Relaxed structures from a DFT study of the reaction N-GaMe2* + NH3 → N-GaMe(NH2)* + CH4 (co-reactant's ligand exchange; following N-H* + GaMe3 → N-GaMe2* + CH4; the grafted Ga is bonded to one N and one NH2 of the surface) on β-Si3N4(0001) with 6.0 NH2 and 6.0 NH per nm²

They can include metastable forms and reference structures, such as a clean host or a free molecule. Learned potentials proposed many of the starting structures, and made any amorphous part.

A slab (CGaH49N70Si45), relaxed in r2SCAN+rVV10 with the first 60 atoms held:
166
Lattice="13.1581 0 0 -6.5791 11.3953 0 0 0 25" pbc="T T F"
H 10.907 0.976 6
H 6.859 1.361 6
H 1.971 1.461 6
H 4.328 4.775 6
H 0.28 5.159 6
H 8.55 5.26 6
H -2.251 8.573 6
H 6.859 8.958 6
H 1.971 9.058 6
H 4.546 1.866 6.36
H -0.657 2.727 6.36
H 9.269 3.005 6.359
H -2.033 5.664 6.36
H 5.922 6.525 6.36
H 2.689 6.803 6.359
H 4.546 9.463 6.36
H -0.657 10.323 6.36
H -3.89 10.602 6.359
N 8.772 0 7.197
Si 10.487 0.212 7.197
Si 7.731 1.379 7.197
Si 1.52 2.207 7.197
N -0.203 2.392 7.197
N 4.609 2.426 7.197
N 8.752 2.779 7.197
N 2.193 3.798 7.197
Si 3.908 4.011 7.197
Si 1.152 5.177 7.197
Si 8.099 6.006 7.197
N -1.97 6.225 7.197
N 6.376 6.191 7.197
N 2.173 6.577 7.197
N -4.386 7.597 7.197
Si -2.672 7.809 7.197
Si 7.731 8.975 7.197
Si 1.52 9.804 7.197
N -0.203 9.989 7.197
N 4.609 10.023 7.197
N -4.406 10.375 7.197
N 4.386 0 8.649
N 10.985 1.02 8.649
N 1.97 1.372 8.649
N 6.783 1.406 8.649
Si 5.059 1.591 8.649
Si -1.152 2.42 8.649
Si 9.251 3.586 8.649
N -2.193 3.799 8.649
N 4.406 4.818 8.649
N 0.203 5.205 8.649
N 8.549 5.171 8.649
Si -1.52 5.389 8.649
Si 5.427 6.218 8.649
Si 2.672 7.384 8.649
N 4.386 7.597 8.649
N -2.173 8.617 8.649
N 1.97 8.969 8.649
N 6.782 9.003 8.649
Si 5.059 9.188 8.649
Si -1.152 10.017 8.649
Si -3.908 11.183 8.649
N 8.776 0.002 10.124
Si 10.501 0.196 10.099
Si 7.745 1.394 10.097
Si 1.508 2.21 10.099
N -0.216 2.399 10.089
N 4.615 2.41 10.088
N 8.76 2.799 10.097
N 2.192 3.8 10.123
Si 3.914 3.999 10.106
Si 1.159 5.188 10.102
Si 8.085 6.01 10.102
N -1.96 6.213 10.097
N 6.361 6.191 10.096
N 2.181 6.591 10.095
N -4.39 7.603 10.137
Si -2.667 7.796 10.103
Si 7.726 8.991 10.11
Si 1.511 9.809 10.09
N -0.214 9.979 10.094
N 4.616 10.004 10.112
N -4.404 10.388 10.093
N 10.993 1.012 11.539
N 1.959 1.378 11.548
N 6.798 1.415 11.546
Si 5.079 1.565 11.532
Si 2.679 7.398 11.548
N 1.964 8.977 11.546
Si -3.908 11.202 11.547
Si -1.158 2.415 11.551
Si 9.249 3.615 11.557
N 4.412 4.788 11.565
N 0.227 5.239 11.565
N 8.537 5.191 11.559
Si -1.496 5.393 11.563
Si 5.411 6.199 11.554
N 4.388 7.595 11.642
N -2.164 8.59 11.563
N 6.786 9.027 11.575
Si 5.055 9.201 11.612
Si -1.159 9.992 11.553
N -2.187 11.376 11.627
N -2.188 3.806 11.65
N -0.136 2.436 12.921
N 4.565 2.395 12.912
N 8.742 2.755 12.942
N 6.422 6.224 12.927
N -2.018 6.252 12.949
N -0.145 10.019 12.941
N -4.395 10.332 12.933
Si 10.501 0.231 13.006
Si 7.72 1.391 13.011
Si 1.558 2.222 13.012
Si 3.935 3.968 13.04
Si 1.172 5.165 13.022
Si 8.107 6.012 13.027
N 2.198 6.542 12.956
Si -2.686 7.823 13.027
Si 7.734 8.974 13.015
Si 1.553 9.859 12.963
N 4.537 10.035 13.011
N 8.781 0.034 13.164
N 2.217 3.81 13.153
N 8.764 7.602 13.201
H 4.157 1.768 13.602
H 9.523 2.661 13.596
H -0.47 3.12 13.6
H -2.436 5.613 13.625
H 2.958 6.563 13.639
H -3.638 10.291 13.615
H -0.472 10.729 13.599
H 5.937 6.625 13.723
N 10.904 1.24 14.351
N 6.728 1.284 14.426
N 2.125 1.412 14.422
N 0.177 5.092 14.43
N 8.66 5.187 14.438
H 1.796 8.028 14.394
N -2.245 8.738 14.427
N 2.079 9.008 14.432
H 11.881 1.465 14.47
N 4.532 4.524 14.543
H -1.268 8.964 14.544
N 6.78 9.085 14.495
H 1.843 0.468 14.625
H 6.022 1.992 14.569
H 8.394 4.223 14.568
H 5.544 4.463 14.566
H -0.506 5.821 14.575
Ga 4.23 9.185 14.71
H 6.619 10.062 14.721
H 4.306 5.483 14.815
H 10.498 0.947 15.227
H 2.238 1.98 15.248
N 4.332 7.339 15.189
H 1.65 9.444 15.243
H 7.248 1.111 15.276
H 0.661 4.846 15.282
H 8.634 5.713 15.299
H -2.658 8.415 15.291
H 7.291 8.68 15.272
H 5.214 7.2 15.677
H 3.632 7.205 15.917
C 4.309 10.257 16.388
H 5.17 10.924 16.454
H 3.413 10.864 16.553
H 4.372 9.554 17.224

A slab (CGaH49N70Si45), relaxed in r2SCAN+rVV10 with the first 60 atoms held:
166
Lattice="13.1581 0 0 -6.5791 11.3953 0 0 0 25" pbc="T T F"
H 10.907 0.976 6
H 6.859 1.361 6
H 1.971 1.461 6
H 4.328 4.775 6
H 0.28 5.159 6
H 8.55 5.26 6
H -2.251 8.573 6
H 6.859 8.958 6
H 1.971 9.058 6
H 4.546 1.866 6.36
H -0.657 2.727 6.36
H 9.269 3.005 6.359
H -2.033 5.664 6.36
H 5.922 6.525 6.36
H 2.689 6.803 6.359
H 4.546 9.463 6.36
H -0.657 10.323 6.36
H -3.89 10.602 6.359
N 8.772 0 7.197
Si 10.487 0.212 7.197
Si 7.731 1.379 7.197
Si 1.52 2.207 7.197
N -0.203 2.392 7.197
N 4.609 2.426 7.197
N 8.752 2.779 7.197
N 2.193 3.798 7.197
Si 3.908 4.011 7.197
Si 1.152 5.177 7.197
Si 8.099 6.006 7.197
N -1.97 6.225 7.197
N 6.376 6.191 7.197
N 2.173 6.577 7.197
N -4.386 7.597 7.197
Si -2.672 7.809 7.197
Si 7.731 8.975 7.197
Si 1.52 9.804 7.197
N -0.203 9.989 7.197
N 4.609 10.023 7.197
N -4.406 10.375 7.197
N 4.386 0 8.649
N 10.985 1.02 8.649
N 1.97 1.372 8.649
N 6.783 1.406 8.649
Si 5.059 1.591 8.649
Si -1.152 2.42 8.649
Si 9.251 3.586 8.649
N -2.193 3.799 8.649
N 4.406 4.818 8.649
N 0.203 5.205 8.649
N 8.549 5.171 8.649
Si -1.52 5.389 8.649
Si 5.427 6.218 8.649
Si 2.672 7.384 8.649
N 4.386 7.597 8.649
N -2.173 8.617 8.649
N 1.97 8.969 8.649
N 6.782 9.003 8.649
Si 5.059 9.188 8.649
Si -1.152 10.017 8.649
Si -3.908 11.183 8.649
N 8.774 0 10.129
Si 10.501 0.192 10.1
Si 7.744 1.393 10.098
Si 1.507 2.213 10.096
N -0.216 2.397 10.09
N 4.618 2.418 10.09
N 8.764 2.792 10.093
N 2.195 3.802 10.125
Si 3.914 4.005 10.108
Si 1.158 5.188 10.101
Si 8.093 6.009 10.097
N -1.958 6.214 10.094
N 6.363 6.195 10.102
N 2.182 6.589 10.096
N 8.766 7.603 10.122
Si -2.671 7.795 10.098
Si 7.72 8.986 10.119
Si 1.508 9.808 10.088
N -0.215 9.986 10.09
N 4.619 10 10.12
N -4.412 10.388 10.088
N 10.994 1.003 11.544
N 1.954 1.379 11.545
N 6.796 1.426 11.549
Si 5.076 1.57 11.535
Si -1.16 2.408 11.549
Si 9.26 3.612 11.548
N 8.581 5.191 11.536
N -2.164 8.591 11.549
N 1.951 8.972 11.546
Si -1.175 9.997 11.54
Si -3.911 11.204 11.534
N -2.18 3.801 11.646
N 4.408 4.795 11.581
N 0.225 5.232 11.561
Si -1.499 5.392 11.559
Si 5.424 6.207 11.568
Si 2.678 7.394 11.551
N 4.386 7.594 11.645
N 6.788 9.008 11.598
Si 5.059 9.197 11.631
N -2.192 11.387 11.609
N -0.152 2.425 12.928
N 4.539 2.385 12.929
N 8.752 2.752 12.934
N -2.001 6.258 12.946
Si 1.515 9.867 12.944
N -0.174 10.033 12.928
N -4.384 10.345 12.916
Si 10.496 0.225 13.01
Si 7.725 1.394 13.009
Si 1.537 2.204 13.008
Si 3.904 3.961 13.02
Si 1.158 5.161 13.021
Si 8.125 6.007 13.003
N 6.421 6.152 12.962
N 2.19 6.532 12.955
Si -2.689 7.823 13.014
N 4.512 10.021 13.033
N 8.766 7.592 13.13
Si 7.757 8.986 13.053
N 8.773 0.027 13.163
N 2.194 3.794 13.151
H 4.079 1.743 13.574
H 9.523 2.674 13.6
H -0.482 3.118 13.6
H 6 5.495 13.639
H -2.425 5.628 13.627
H -3.644 10.326 13.614
H -0.507 10.728 13.597
H 2.899 6.603 13.691
N 10.903 1.217 14.367
N 6.728 1.297 14.421
N 2.104 1.388 14.423
N 0.167 5.089 14.432
N 8.676 5.19 14.42
H 5.188 7.093 14.36
H 1.709 8.011 14.369
N -2.288 8.736 14.418
N 1.974 8.995 14.423
H 11.881 1.446 14.472
H 6.02 2.012 14.509
N 4.589 4.593 14.477
H 1.809 0.435 14.584
H 8.379 4.236 14.559
H -0.522 5.813 14.57
H -1.325 8.943 14.627
N 7.061 9.174 14.611
Ga 4.012 9.198 14.704
H 6.514 10.014 14.749
H 4.214 5.446 14.889
N 4.433 7.387 14.976
H 6.599 8.391 15.048
H 10.514 0.907 15.245
H 4.708 3.88 15.183
H -2.84 8.55 15.243
H 1.515 9.421 15.222
H 7.248 1.187 15.282
H 2.052 1.939 15.269
H 0.654 4.86 15.287
H 8.593 5.735 15.267
H 4.763 7.248 15.927
C 4.082 10.181 16.423
H 3.26 10.893 16.544
H 5.016 10.72 16.587
H 3.984 9.446 17.228

A slab (CGaH49N70Si45), relaxed in r2SCAN+rVV10 with the first 60 atoms held:
166
Lattice="13.1581 0 0 -6.5791 11.3953 0 0 0 25" pbc="T T F"
H 10.907 0.976 6
H 6.859 1.361 6
H 1.971 1.461 6
H 4.328 4.775 6
H 0.28 5.159 6
H 8.55 5.26 6
H -2.251 8.573 6
H 6.859 8.958 6
H 1.971 9.058 6
H 4.546 1.866 6.36
H -0.657 2.727 6.36
H 9.268 3.005 6.359
H -2.033 5.664 6.36
H 5.922 6.525 6.36
H 2.69 6.803 6.359
H 4.546 9.463 6.36
H -0.657 10.323 6.36
H -3.89 10.602 6.359
N 8.772 0 7.197
Si 10.487 0.212 7.197
Si 7.731 1.378 7.197
Si 1.52 2.207 7.197
N -0.203 2.392 7.197
N 4.609 2.426 7.197
N 8.752 2.779 7.197
N 2.193 3.798 7.197
Si 3.908 4.011 7.197
Si 1.152 5.177 7.197
Si 8.099 6.006 7.197
N -1.97 6.225 7.197
N 6.376 6.19 7.197
N 2.173 6.577 7.197
N -4.386 7.597 7.197
Si -2.672 7.809 7.197
Si 7.731 8.975 7.197
Si 1.52 9.804 7.197
N -0.203 9.989 7.197
N 4.609 10.023 7.197
N -4.406 10.375 7.197
N 4.386 0 8.649
N 10.985 1.02 8.649
N 1.97 1.372 8.649
N 6.782 1.406 8.649
Si 5.059 1.591 8.649
Si -1.152 2.42 8.649
Si 9.251 3.586 8.649
N -2.193 3.798 8.649
N 4.406 4.818 8.649
N 0.203 5.205 8.649
N 8.549 5.171 8.649
Si -1.52 5.39 8.649
Si 5.427 6.218 8.649
Si 2.672 7.384 8.649
N 4.386 7.597 8.649
N -2.173 8.617 8.649
N 1.97 8.969 8.649
N 6.782 9.003 8.649
Si 5.059 9.188 8.649
Si -1.152 10.017 8.649
Si -3.908 11.183 8.649
Si 10.504 0.189 10.102
Si 7.746 1.392 10.098
Si 1.505 2.211 10.097
N -0.218 2.396 10.091
N 4.62 2.418 10.089
N 8.762 2.795 10.095
N 2.194 3.802 10.128
Si 3.915 4.001 10.1
Si 1.157 5.188 10.1
Si 8.086 6.012 10.101
N -1.965 6.212 10.093
N 6.358 6.193 10.1
N 2.183 6.589 10.094
N 8.765 7.604 10.128
Si -2.672 7.798 10.101
Si 7.721 8.992 10.123
Si 1.509 9.808 10.088
N -0.213 9.984 10.09
N 4.618 9.995 10.124
N -4.404 10.389 10.089
N 2.198 11.394 10.128
N 10.994 1 11.547
N 1.963 1.382 11.545
Si 5.086 1.574 11.533
Si -1.166 2.41 11.55
Si 2.678 7.396 11.546
N 1.952 8.969 11.545
Si -1.165 9.995 11.545
Si -3.896 11.208 11.531
N 6.803 1.423 11.55
Si 9.244 3.611 11.556
N -2.193 3.801 11.647
N 4.411 4.798 11.561
N 0.216 5.225 11.555
N 8.533 5.183 11.553
Si -1.508 5.39 11.557
Si 5.422 6.21 11.567
N -2.158 8.591 11.552
N 6.796 9.038 11.601
Si 5.068 9.204 11.641
N -2.178 11.39 11.611
N 4.387 7.595 11.669
N -0.145 2.434 12.92
N 4.558 2.412 12.916
N 8.747 2.749 12.943
N -2.006 6.256 12.944
N 2.181 6.52 12.943
N -0.161 10.025 12.935
N -4.353 10.351 12.915
Si 10.499 0.223 13.018
Si 7.724 1.389 13.016
Si 1.543 2.201 13.011
Si 3.904 3.979 12.998
Si 1.143 5.149 13.014
Si 8.118 6.019 13.019
N 6.422 6.206 12.951
Si -2.684 7.825 13.021
Si 1.53 9.858 12.952
N 4.515 10.018 13.046
N -4.385 7.601 13.144
Si 7.773 9.007 13.059
N 8.775 0.023 13.176
N 2.199 3.794 13.174
H 4.138 1.781 13.597
H 9.525 2.667 13.602
H -0.481 3.115 13.6
H -2.438 5.627 13.621
H 2.963 6.418 13.586
H -3.607 10.326 13.607
H -0.497 10.719 13.602
H 6.01 6.719 13.733
H 1.775 7.95 14.269
N 10.908 1.238 14.356
N 6.723 1.291 14.425
N 2.102 1.38 14.424
N 0.152 5.086 14.424
N 8.69 5.207 14.431
N -2.27 8.731 14.425
N 2.013 8.938 14.399
H 11.888 1.457 14.462
N 4.388 4.771 14.457
H 1.829 0.418 14.563
H 6.038 2.022 14.555
H 8.404 4.251 14.581
H 5.386 4.86 14.607
H -0.542 5.808 14.553
H -1.308 8.935 14.641
N 7.079 9.206 14.609
Ga 4.039 9.205 14.738
H 6.573 10.077 14.718
H 4.379 6.668 14.89
H 6.513 8.45 14.994
H 10.516 0.943 15.237
N 4.756 7.542 15.246
H -2.836 8.567 15.244
H 1.534 9.293 15.222
H 7.238 1.12 15.279
H 2.019 1.913 15.279
H 3.941 4.382 15.277
H 0.633 4.865 15.284
H 8.638 5.755 15.279
H 4.713 7.472 16.257
C 4.021 10.283 16.406
H 3.179 10.979 16.463
H 4.938 10.849 16.578
H 3.909 9.586 17.242

A slab (CGaH49N70Si45), relaxed in r2SCAN+rVV10 with the first 60 atoms held:
166
Lattice="13.1581 0 0 -6.5791 11.3953 0 0 0 25" pbc="T T F"
H 10.907 0.976 6
H 6.859 1.361 6
H 1.971 1.461 6
H 4.328 4.775 6
H 0.28 5.159 6
H 8.55 5.26 6
H -2.251 8.573 6
H 6.859 8.958 6
H 1.971 9.058 6
H 4.546 1.866 6.36
H -0.657 2.727 6.36
H 9.269 3.005 6.359
H -2.033 5.664 6.36
H 5.922 6.525 6.36
H 2.689 6.803 6.359
H 4.546 9.463 6.36
H -0.657 10.323 6.36
H -3.89 10.602 6.359
N 8.772 0 7.197
Si 10.487 0.212 7.197
Si 7.731 1.379 7.197
Si 1.52 2.207 7.197
N -0.203 2.392 7.197
N 4.609 2.426 7.197
N 8.752 2.779 7.197
N 2.193 3.798 7.197
Si 3.908 4.011 7.197
Si 1.152 5.177 7.197
Si 8.099 6.006 7.197
N -1.97 6.225 7.197
N 6.376 6.191 7.197
N 2.173 6.577 7.197
N -4.386 7.597 7.197
Si -2.672 7.809 7.197
Si 7.731 8.975 7.197
Si 1.52 9.804 7.197
N -0.203 9.989 7.197
N 4.609 10.023 7.197
N -4.406 10.375 7.197
N 4.386 0 8.649
N 10.985 1.02 8.649
N 1.97 1.372 8.649
N 6.783 1.406 8.649
Si 5.059 1.591 8.649
Si -1.152 2.42 8.649
Si 9.251 3.586 8.649
N -2.193 3.799 8.649
N 4.406 4.818 8.649
N 0.203 5.205 8.649
N 8.549 5.171 8.649
Si -1.52 5.389 8.649
Si 5.427 6.218 8.649
Si 2.672 7.384 8.649
N 4.386 7.597 8.649
N -2.173 8.617 8.649
N 1.97 8.969 8.649
N 6.782 9.003 8.649
Si 5.059 9.188 8.649
Si -1.152 10.017 8.649
Si -3.908 11.183 8.649
N 8.778 0 10.13
Si 10.505 0.191 10.106
Si 7.746 1.393 10.099
Si 1.506 2.211 10.097
N -0.216 2.397 10.087
N 4.621 2.415 10.09
N 8.762 2.796 10.096
N 2.195 3.801 10.13
Si 3.917 3.998 10.099
Si 1.159 5.189 10.1
Si 8.086 6.009 10.103
N -1.965 6.214 10.093
N 6.361 6.193 10.094
N 2.186 6.587 10.091
N 8.765 7.604 10.141
Si -2.67 7.799 10.102
Si 7.721 8.994 10.118
Si 1.511 9.808 10.089
N -0.213 9.985 10.09
N 4.617 9.996 10.125
N -4.402 10.389 10.09
N 1.96 1.379 11.545
Si 5.089 1.58 11.54
Si -1.163 2.41 11.544
Si 2.681 7.393 11.544
N 1.951 8.963 11.541
Si -1.162 10.002 11.545
Si -3.895 11.209 11.535
N 11.005 0.994 11.554
N 6.807 1.424 11.554
Si 9.249 3.607 11.56
N -2.19 3.803 11.64
N 4.424 4.792 11.555
N 0.22 5.238 11.556
N 8.529 5.18 11.561
Si -1.503 5.39 11.555
Si 5.42 6.207 11.554
N -2.16 8.595 11.557
N 6.79 9.042 11.594
Si 5.055 9.203 11.644
N -2.179 11.394 11.617
N 4.39 7.592 11.656
N 4.561 2.421 12.921
N -0.132 2.476 12.902
N 8.768 2.736 12.946
N 6.427 6.236 12.936
N -2.02 6.251 12.939
N 2.207 6.514 12.942
N -0.157 10.037 12.931
N -4.355 10.339 12.918
Si 10.513 0.215 13.036
Si 7.736 1.38 13.019
Si 1.55 2.214 13.006
Si 3.913 3.993 13.007
Si 1.157 5.156 13.013
Si 8.121 6.019 13.024
Si -2.679 7.827 13.023
Si 7.759 9 13.032
Si 1.536 9.85 12.955
N 4.507 9.996 13.06
N 8.783 0.012 13.177
N 2.208 3.801 13.174
N -4.385 7.609 13.19
H 4.149 1.792 13.608
H 9.544 2.636 13.607
H -0.453 3.181 13.566
H -2.448 5.618 13.615
H 3.006 6.39 13.568
H 6.051 6.875 13.63
H -3.606 10.308 13.606
H -0.48 10.747 13.59
H 1.761 7.912 14.215
H 11.923 1.557 14.253
N 10.972 1.223 14.356
N 6.729 1.294 14.425
N 2.094 1.379 14.416
N 4.382 4.847 14.414
N 0.157 5.1 14.416
N 8.68 5.188 14.427
N -2.233 8.733 14.424
N 2.001 8.896 14.373
H 1.794 0.423 14.538
H 6.052 2.035 14.545
H 8.421 4.22 14.544
H -0.54 5.82 14.542
H -1.259 8.963 14.548
N 6.859 9.086 14.504
H 5.364 5.026 14.556
H 6.481 9.995 14.741
Ga 4.038 9.151 14.762
H 10.907 0.728 15.246
H 1.552 9.234 15.218
H 7.249 1.141 15.279
H 1.996 1.905 15.274
H 3.916 4.598 15.273
H 0.624 4.867 15.281
H 8.624 5.704 15.293
H -2.662 8.429 15.286
H 7.327 8.688 15.306
H 5.281 6.895 15.41
C 4.576 7.595 15.839
N 3.837 10.476 16.137
H 2.99 11.034 16.095
H 3.699 7.035 16.174
H 5.048 8.042 16.72
H 3.837 10.03 17.048
